Relaxed surfaces of SrCu2Ga (R-3m)

Miller indices refer to the conventional cell with roughly a = 4.3 Å, c = 15.9 Å. A slab's termination, or an adsorbate's site, needn't be the most stable one. Unless it was free, the lattice is the bulk crystal's, which may come from another functional.

A (11-20) slab with Sr2 beyond the crystal's formula (Cu12Ga6Sr8), relaxed in r2SCAN+rVV10:
26
Lattice="5.8236 0 0 2.7613 6.6425 0 0 0 30.1803" pbc="T T F"
Sr 0 0 8.042
Ga 2.912 0 9.74
Cu 1.536 2.058 9.839
Cu 7.049 4.585 9.839
Sr 4.292 3.321 9.887
Sr 0 0 11.931
Cu 2.759 1.255 11.923
Ga 1.381 3.321 11.925
Cu 5.826 5.387 11.923
Ga 2.912 0 14.04
Cu 1.576 2.061 14.03
Sr 4.292 3.321 14.048
Cu 7.009 4.581 14.03
Sr 0 0 16.132
Ga 1.381 3.321 16.14
Cu 2.716 1.26 16.151
Cu 5.868 5.383 16.151
Sr 4.292 3.321 18.249
Ga 2.912 0 18.255
Cu 1.533 2.066 18.257
Cu 7.052 4.577 18.257
Sr 0 0 20.293
Cu 2.756 1.264 20.342
Cu 5.829 5.379 20.342
Ga 1.381 3.321 20.44
Sr 4.292 3.321 22.138

A (11-20) slab with GaSr7 beyond the crystal's formula (Cu18Ga10Sr16), relaxed in r2SCAN+rVV10:
44
Lattice="7.3143 0 0 -2.4381 10.5772 0 0 0 30.1803" pbc="T T F"
Sr -0.029 0.928 7.569
Sr 3.68 3.338 8.384
Cu 6.055 2.252 9.92
Ga 1.152 2.577 9.87
Sr -0.719 5.454 9.968
Sr 1.185 10.472 10.007
Cu 2.408 2.274 11.924
Ga 4.812 2.706 11.884
Cu 4.913 7.547 11.935
Ga 0.028 7.961 11.904
Sr 4.867 10.531 11.899
Cu -0.02 3.045 11.979
Sr 2.589 5.294 11.984
Cu 2.454 8.282 11.953
Cu 6.084 2.282 14.018
Cu 3.642 2.983 14.019
Sr -1.173 5.286 14.045
Ga 3.672 7.949 14.023
Cu -1.204 8.315 14.047
Sr 1.198 10.572 14.031
Ga 1.216 2.614 14.054
Cu 1.22 7.541 14.053
Sr 7.269 0.003 16.135
Ga 4.88 2.675 16.127
Sr 2.459 5.294 16.15
Cu 4.862 7.55 16.133
Cu 2.437 8.325 16.127
Cu 2.453 2.305 16.162
Cu 0.011 3.007 16.163
Ga -0.015 7.917 16.157
Cu 6.115 2.243 18.201
Cu 1.204 7.584 18.227
Cu -1.255 8.319 18.245
Sr 1.068 10.572 18.197
Ga 1.283 2.583 18.296
Cu 3.688 3.014 18.256
Sr -1.21 5.335 18.281
Ga 3.63 7.905 18.276
Sr 2.472 5.394 20.173
Sr 4.376 10.412 20.212
Ga 4.943 2.712 20.311
Cu 0.04 3.037 20.26
Sr 2.416 1.95 21.797
Sr 6.124 4.36 22.611

A (11-20) slab with Cu2Sr6 beyond the crystal's formula (Cu18Ga8Sr14), relaxed in r2SCAN+rVV10:
40
Lattice="5.8236 0 0 -0.3009 13.2849 0 0 0 30.1803" pbc="T T F"
Sr 3.159 12.954 9.084
Cu 1.425 1.888 9.999
Sr 4.461 3.467 10.001
Sr 0.92 9.762 10.052
Cu 2.84 1.234 11.848
Ga 4.003 9.903 11.835
Ga 1.451 3.411 11.869
Cu 2.777 11.984 11.943
Cu 0.005 5.443 11.957
Sr 2.727 6.65 11.987
Cu 5.426 7.868 11.966
Sr -0.212 13.266 12.041
Ga 2.985 0.025 14.018
Cu 1.619 2.087 13.991
Sr 4.335 3.338 14.021
Cu 1.24 4.606 14.023
Cu 4.249 8.694 14.048
Sr 1.184 9.941 14.036
Cu 3.955 11.193 14.035
Ga 5.647 6.65 14.079
Sr 0.047 0.022 16.144
Cu 2.805 1.27 16.133
Ga 1.407 3.314 16.101
Cu 2.798 12.056 16.145
Cu -0.01 5.358 16.158
Sr 2.719 6.626 16.159
Cu 5.435 7.876 16.189
Ga 4.069 9.939 16.163
Sr 1.141 9.983 18.14
Cu 1.628 2.096 18.214
Sr 4.327 3.313 18.194
Cu 1.225 4.52 18.223
Cu 3.976 11.264 18.238
Ga 3.051 0.06 18.345
Ga 5.602 6.553 18.311
Cu 4.213 8.73 18.332
Sr 0.31 0.201 20.128
Sr 2.592 6.497 20.18
Cu 5.628 8.076 20.182
Sr 3.594 10.294 21.097

A (11-20) slab with Sr4 beyond the crystal's formula (Cu20Ga10Sr14), relaxed in r2SCAN+rVV10:
44
Lattice="5.8236 0 0 -0.3009 13.2849 0 0 0 30.1803" pbc="T T F"
Sr -0.295 13.275 8.041
Ga 2.626 13.282 9.718
Cu 4.026 11.35 9.947
Cu 1.506 1.923 9.955
Sr 4.41 3.334 9.984
Sr 1.13 9.942 9.959
Cu 2.802 1.257 11.934
Ga 1.426 3.411 11.853
Sr 2.765 6.643 11.936
Ga 4.107 9.875 11.858
Cu 2.742 12.012 11.94
Sr 0.002 0.001 11.984
Cu -0.007 5.431 11.957
Cu 5.524 7.868 11.96
Cu 1.585 2.072 13.98
Sr 4.295 3.334 14.045
Cu 1.211 4.592 14.012
Cu 4.319 8.705 14.035
Sr 1.23 9.949 14.022
Cu 3.941 11.205 14.009
Ga -0.137 6.658 14.084
Ga 2.607 13.275 14.052
Cu 2.735 1.258 16.145
Ga 1.368 3.305 16.096
Sr 2.759 6.63 16.135
Ga 4.146 9.973 16.128
Sr 0 0.014 16.158
Cu 0.019 5.371 16.169
Cu 5.468 7.892 16.2
Cu 2.812 12.044 16.171
Cu 1.529 2.096 18.22
Sr 4.289 3.32 18.244
Cu 1.237 4.533 18.223
Cu 4.252 8.706 18.246
Sr 1.228 9.963 18.196
Cu 4.011 11.237 18.241
Ga 2.947 0.089 18.322
Ga 5.628 6.552 18.327
Sr 0.1 0.021 20.222
Sr 2.644 6.629 20.196
Cu 5.548 8.04 20.225
Cu 2.727 11.899 20.233
Ga 4.127 9.966 20.462
Sr 1.225 9.973 22.139

A (11-20) slab with GaSr7 beyond the crystal's formula (Cu18Ga10Sr16), relaxed in r2SCAN+rVV10:
44
Lattice="5.8236 0 0 -0.3009 13.2849 0 0 0 30.1803" pbc="T T F"
Sr 2.509 6.547 8.062
Sr 3.477 12.087 9.083
Ga 5.355 6.483 9.74
Cu 3.943 8.563 9.874
Sr 4.519 3.258 9.969
Sr 0.936 9.625 10.032
Ga 3.98 9.983 11.833
Cu 2.841 1.242 11.855
Ga 1.43 3.26 11.904
Cu -0.02 5.295 11.887
Cu 5.32 7.792 11.909
Sr 2.653 6.525 11.981
Cu 2.748 12.077 11.993
Sr -0.185 13.269 12.05
Sr 4.301 3.309 14.024
Cu 1.183 4.556 14.022
Ga 5.627 6.612 14.024
Cu 4.262 8.694 13.967
Sr 1.178 9.925 14.037
Cu 3.933 11.215 14.026
Ga 2.948 0.048 14.079
Cu 1.572 2.057 14.064
Sr 0.053 0.039 16.144
Cu 5.481 7.907 16.117
Ga 4.106 9.916 16.102
Cu 2.792 1.27 16.214
Ga 1.426 3.352 16.156
Cu 0.047 5.408 16.158
Sr 2.753 6.655 16.157
Cu 2.82 12.033 16.155
Sr 1.114 9.979 18.13
Sr 4.401 3.439 18.2
Cu 4.005 11.172 18.188
Cu 1.734 2.172 18.272
Cu 1.25 4.668 18.294
Ga 5.624 6.704 18.276
Cu 4.213 8.722 18.325
Ga 2.773 13.265 18.348
Sr 0.294 0.339 20.148
Sr 2.535 6.706 20.212
Cu 3.111 1.401 20.307
Ga 1.699 3.481 20.441
Sr 3.276 11.162 21.097
Sr 4.545 3.417 22.118

A (11-20) slab with Ga2Sr4 beyond the crystal's formula (Cu20Ga12Sr14), relaxed in r2SCAN+rVV10:
46
Lattice="7.1935 0 0 2.7227 10.7549 0 0 0 30.1803" pbc="T T F"
Sr 2.717 10.728 8.023
Ga 6.217 2.445 9.841
Cu 4.663 0.574 9.858
Sr 2.431 2.762 9.873
Sr 7.466 7.988 9.901
Ga 3.702 8.264 9.873
Cu 5.225 10.161 9.862
Sr 4.955 5.384 11.834
Cu 4.928 2.099 11.905
Cu 7.18 3.36 11.878
Ga 1.368 5.372 11.896
Cu 2.722 7.392 11.914
Cu 4.957 8.683 11.947
Ga 3.561 0.027 11.965
Sr 9.895 10.753 12.01
Sr 2.457 2.727 14.005
Ga 5.992 2.773 14.005
Cu 7.428 4.76 14
Cu 2.456 6.017 14.028
Ga 3.872 8.028 14.047
Cu 4.661 0.685 14.053
Sr 7.446 8.045 14.057
Cu 5.251 10.076 14.077
Cu 5.011 2.003 16.128
Cu 7.144 3.368 16.103
Sr 4.949 5.399 16.123
Ga 8.524 5.415 16.133
Cu 2.746 7.427 16.153
Cu 4.967 8.683 16.181
Sr 2.745 10.716 16.175
Ga 6.403 10.67 16.176
Sr 2.5 2.69 18.17
Ga 6.111 2.662 18.215
Cu 7.438 4.761 18.234
Cu 4.745 0.589 18.276
Cu 2.48 6.052 18.266
Ga 3.834 8.071 18.284
Sr 7.44 8.06 18.346
Cu 5.215 10.083 18.302
Ga 3.455 0.243 20.34
Cu 5.009 2.115 20.322
Cu 7.17 3.283 20.319
Ga 1.5 5.18 20.307
Sr 4.929 5.455 20.28
Sr 2.77 10.682 20.307
Sr 2.485 2.715 22.157

A (11-20) slab with Sr6 beyond the crystal's formula (Cu20Ga10Sr16), relaxed in r2SCAN+rVV10:
46
Lattice="7.3143 0 0 -2.4381 10.5772 0 0 0 30.1803" pbc="T T F"
Sr 6.819 1.485 7.301
Sr 2.933 3.803 7.301
Ga 1.219 2.644 9.783
Cu 6.058 2.342 9.943
Cu 3.694 2.947 9.943
Sr -1.145 5.361 9.861
Sr 1.145 10.505 9.861
Sr 2.457 5.304 11.84
Sr 4.857 10.562 11.84
Cu 4.883 7.558 11.947
Ga 0 7.933 11.859
Cu 2.431 8.308 11.947
Cu 2.419 2.247 11.952
Ga 4.876 2.644 12.026
Cu 0.019 3.042 11.952
Ga 1.219 2.644 14.037
Sr -1.199 5.298 14.028
Cu 1.21 7.549 14.036
Ga 3.657 7.933 14.027
Cu -1.21 8.317 14.036
Sr 1.199 10.568 14.028
Cu 6.114 2.282 14.054
Cu 3.638 3.006 14.054
Cu 2.457 2.282 16.126
Ga 4.876 2.644 16.143
Cu -0.019 3.006 16.126
Cu 4.867 7.549 16.144
Cu 2.447 8.317 16.144
Sr 2.459 5.298 16.153
Ga 0 7.933 16.153
Sr 4.856 10.568 16.153
Cu 6.076 2.247 18.228
Ga 1.219 2.644 18.154
Cu 3.676 3.042 18.228
Cu 1.226 7.558 18.233
Cu -1.226 8.308 18.233
Sr -1.2 5.304 18.34
Ga 3.657 7.933 18.321
Sr 1.2 10.562 18.34
Cu 2.401 2.342 20.237
Cu 0.037 2.947 20.237
Sr 2.512 5.361 20.319
Sr 4.802 10.505 20.319
Ga 4.876 2.644 20.397
Sr 3.162 1.485 22.879
Sr -0.724 3.803 22.879

A (11-20) slab with Ga2Sr4 beyond the crystal's formula (Cu20Ga12Sr14), relaxed in r2SCAN+rVV10:
46
Lattice="5.8236 0 0 -0.3009 13.2849 0 0 0 28.0688" pbc="T T F"
Ga 1.381 3.321 7.846
Sr 0.007 0.153 7.918
Sr 2.755 6.49 7.918
Sr 4.292 3.321 9.832
Ga -0.143 6.674 9.751
Cu 4.298 8.701 9.8
Sr 1.23 9.964 9.805
Cu 3.986 11.227 9.8
Ga 2.603 13.253 9.751
Cu 1.529 2.008 9.865
Cu 1.232 4.634 9.865
Cu 2.734 1.24 11.926
Ga 1.381 3.321 11.942
Cu 0.027 5.403 11.926
Sr 2.767 6.669 11.913
Cu 5.512 7.911 11.916
Ga 4.142 9.964 11.906
Cu 2.772 12.016 11.916
Sr 5.517 13.259 11.913
Cu 1.572 2.052 14.034
Sr 4.292 3.321 14.034
Cu 1.189 4.59 14.034
Ga -0.147 6.658 14.034
Cu 4.338 8.714 14.034
Sr 1.23 9.964 14.034
Cu 3.946 11.213 14.034
Ga 2.607 13.269 14.034
Cu 2.734 1.24 16.143
Ga 1.381 3.321 16.127
Cu 0.027 5.403 16.143
Sr 2.767 6.669 16.156
Cu 5.512 7.911 16.153
Ga 4.142 9.964 16.163
Cu 2.772 12.016 16.153
Sr 5.517 13.259 16.156
Cu 1.529 2.008 18.204
Sr 4.292 3.321 18.237
Cu 1.232 4.634 18.204
Ga -0.143 6.674 18.318
Cu 4.298 8.701 18.268
Sr 1.23 9.964 18.264
Cu 3.986 11.227 18.268
Ga 2.603 13.253 18.318
Sr 0.007 0.153 20.151
Ga 1.381 3.321 20.223
Sr 2.755 6.49 20.151

A (11-20) slab with Ga5Sr5 beyond the crystal's formula (Cu18Ga14Sr14), relaxed in r2SCAN+rVV10:
46
Lattice="7.1935 0 0 2.7227 10.7549 0 0 0 30.1803" pbc="T T F"
Sr 4.733 5.315 8.005
Ga 7.413 4.807 9.688
Ga 5.797 2.84 9.785
Sr 7.317 8.184 9.848
Sr 2.527 2.476 9.923
Cu 2.359 5.965 9.869
Ga 3.945 7.8 9.853
Sr 9.87 10.75 11.845
Cu 4.95 2.017 11.93
Cu 7.153 3.302 11.855
Cu 2.661 7.468 11.907
Cu 4.907 8.752 11.872
Ga 6.326 10.728 11.927
Sr 4.902 5.381 12.012
Ga 8.513 5.381 11.992
Cu 4.687 0.643 14.046
Ga 6.141 2.634 14.026
Sr 7.402 8.1 13.995
Ga 3.749 8.154 14.007
Cu 5.189 10.127 14.014
Sr 2.476 2.659 14.054
Cu 7.472 4.686 14.061
Cu 2.428 6.059 14.06
Sr 7.197 0.029 16.126
Cu 4.986 2.046 16.135
Cu 2.774 7.384 16.12
Cu 4.923 8.757 16.119
Ga 3.531 0.055 16.154
Cu 7.207 3.317 16.166
Ga 1.453 5.289 16.173
Sr 4.993 5.344 16.186
Ga 3.882 8.062 18.189
Sr 7.493 8.062 18.168
Cu 4.723 0.672 18.25
Sr 2.525 2.693 18.336
Ga 6.069 2.715 18.253
Cu 7.488 4.692 18.309
Cu 2.541 5.976 18.273
Cu 5.242 10.142 18.325
Sr 7.145 0.213 20.257
Sr 5.078 5.26 20.332
Ga 8.45 5.644 20.328
Cu 2.843 7.479 20.311
Ga 6.598 10.603 20.395
Ga 4.983 8.637 20.492
Sr 7.662 8.129 22.175

A (11-20) slab with Sr2 beyond the crystal's formula (Cu20Ga10Sr12), relaxed in r2SCAN+rVV10:
42
Lattice="7.3143 0 0 -2.4381 10.5772 0 0 0 25.9573" pbc="T T F"
Ga 0 7.933 7.712
Sr 7.294 0.034 7.784
Sr 2.458 5.255 7.784
Cu 4.882 7.62 7.808
Cu 2.432 8.246 7.808
Ga 1.219 2.644 9.728
Sr 3.654 0.017 9.755
Cu 6.099 2.259 9.837
Cu 3.653 3.03 9.837
Sr 6.099 5.271 9.755
Cu 1.198 7.511 9.854
Ga 3.657 7.933 9.855
Cu -1.198 8.355 9.854
Sr 0.012 0.008 11.916
Cu 2.426 2.268 11.92
Ga 4.876 2.644 11.913
Cu 0.012 3.021 11.92
Sr 2.426 5.28 11.916
Cu 4.885 7.568 11.935
Ga 0 7.933 11.94
Cu 2.429 8.298 11.935
Sr 3.67 0.008 14.042
Cu 6.083 2.268 14.038
Ga 1.219 2.644 14.045
Cu 3.669 3.021 14.038
Sr 6.083 5.28 14.042
Cu 1.228 7.568 14.022
Ga 3.657 7.933 14.017
Cu -1.228 8.298 14.022
Cu 2.442 2.259 16.121
Cu -0.004 3.03 16.121
Cu 4.856 7.511 16.104
Ga 0 7.933 16.102
Cu 2.459 8.355 16.104
Sr -0.003 0.017 16.202
Ga 4.876 2.644 16.23
Sr 2.441 5.271 16.202
Cu 1.225 7.62 18.149
Cu -1.225 8.246 18.149
Sr 3.637 0.034 18.173
Sr -1.199 5.255 18.173
Ga 3.657 7.933 18.245

A (11-20) slab with Ga3Sr3 beyond the crystal's formula (Cu10Ga8Sr8), relaxed in r2SCAN+rVV10:
26
Lattice="5.8236 0 0 2.7613 6.6425 0 0 0 30.1803" pbc="T T F"
Sr 8.445 6.481 7.992
Ga 1.389 2.036 9.646
Ga 5.606 6.553 9.716
Sr 4.278 3.306 9.928
Cu 7.047 4.537 9.85
Cu 2.695 1.233 11.878
Cu 5.814 5.367 11.915
Sr 8.543 6.61 11.944
Ga 1.392 3.317 11.973
Ga 2.909 0.005 14.012
Cu 1.574 2.055 14.042
Sr 4.294 3.311 14.047
Cu 7.016 4.582 14.056
Sr 5.822 0.01 16.133
Cu 2.719 1.266 16.139
Cu 5.861 5.381 16.125
Ga 1.383 3.316 16.168
Ga 2.9 0.004 18.208
Sr 4.334 3.354 18.236
Cu 1.597 2.089 18.302
Cu 7.063 4.597 18.265
Sr 0.014 0.015 20.252
Cu 5.83 5.426 20.33
Ga 2.903 1.286 20.534
Ga 1.448 3.411 20.465
Sr 4.432 3.483 22.188

A (11-20) slab with Ga5Sr5 beyond the crystal's formula (Cu18Ga14Sr14), relaxed in r2SCAN+rVV10:
46
Lattice="5.8236 0 0 -0.3009 13.2849 0 0 0 28.0688" pbc="T T F"
Ga 4.168 9.874 7.834
Sr 2.78 6.784 7.908
Sr 5.411 13.013 7.866
Ga 1.413 2.02 9.614
Ga -0.146 6.598 9.737
Ga 2.604 13.246 9.719
Sr 4.305 3.346 9.838
Cu 1.259 4.584 9.797
Sr 1.212 9.925 9.838
Cu 4.279 8.617 9.88
Cu 3.97 11.208 9.859
Cu 2.712 1.258 11.869
Ga 1.398 3.333 11.927
Cu 0.013 5.365 11.917
Sr 2.748 6.609 11.925
Cu 5.49 7.85 11.935
Cu 2.763 12.041 11.911
Sr 5.493 13.271 11.915
Ga 4.128 9.945 11.957
Ga 2.935 0.038 14.007
Cu 1.574 2.062 14.014
Sr 4.292 3.321 14.034
Cu 4.341 8.692 14.036
Sr 1.23 9.964 14.034
Cu 3.943 11.235 14.033
Cu 1.187 4.58 14.055
Ga 5.65 6.604 14.062
Sr 0.013 0.033 16.144
Ga 1.363 3.309 16.142
Ga 4.156 9.983 16.112
Cu 2.794 12.077 16.134
Cu 2.748 1.278 16.152
Cu 0.049 5.384 16.2
Sr 2.791 6.656 16.154
Cu 5.521 7.886 16.158
Sr 4.28 3.296 18.231
Cu 4.314 8.72 18.21
Sr 1.248 10.003 18.231
Cu 4.005 11.31 18.189
Ga 2.908 0.044 18.332
Cu 1.503 2.058 18.272
Ga -0.143 6.681 18.35
Ga 1.349 4.623 18.455
Sr 2.873 6.914 20.203
Ga 4.116 10.054 20.235
Sr 5.504 13.143 20.161
